Relaxed crystal structures

Ti4AlSi7 (I-4m2), relaxed in r2SCAN:
{"group": "I-4m2", "cell": {"a": 3.569, "c": 27.042}, "sites": [["Ti", "4e", 0, 0, 0.1768], ["Ti", "4f", 0, 0.5, 0.0762], ["Al", "2a", 0, 0, 0], ["Si", "2b", 0, 0, 0.5], ["Si", "2c", 0, 0.5, 0.25], ["Si", "2d", 0, 0.5, 0.75], ["Si", "4e", 0, 0, 0.3471], ["Si", "4f", 0, 0.5, 0.5933]]}

Ti4AlSi7 (Pmm2), relaxed in r2SCAN:
{"group": "Pmm2", "cell": {"a": 3.569, "b": 3.575, "c": 13.48}, "sites": [["Ti", "1a", 0, 0, 0.098], ["Ti", "1b", 0, 0.5, 0.8974], ["Ti", "1c", 0.5, 0, 0.6031], ["Ti", "1d", 0.5, 0.5, 0.4037], ["Al", "1b", 0, 0.5, 0.2498], ["Si", "1c", 0.5, 0, 0.2516], ["Si", "1a", 0, 0, 0.7516], ["Si", "1d", 0.5, 0.5, 0.7499], ["Si", "1a", 0, 0, 0.4368], ["Si", "1b", 0, 0.5, 0.5569], ["Si", "1c", 0.5, 0, 0.9447], ["Si", "1d", 0.5, 0.5, 0.0645]]}

TiGaSi (Cmcm), relaxed in LDA:
{"group": "Cmcm", "cell": {"a": 3.593, "b": 13.366, "c": 3.57}, "sites": [["Ti", "4c", 0, 0.092, 0.25], ["Ga", "4c", 0, 0.7528, 0.25], ["Si", "4c", 0, 0.437, 0.25]]}
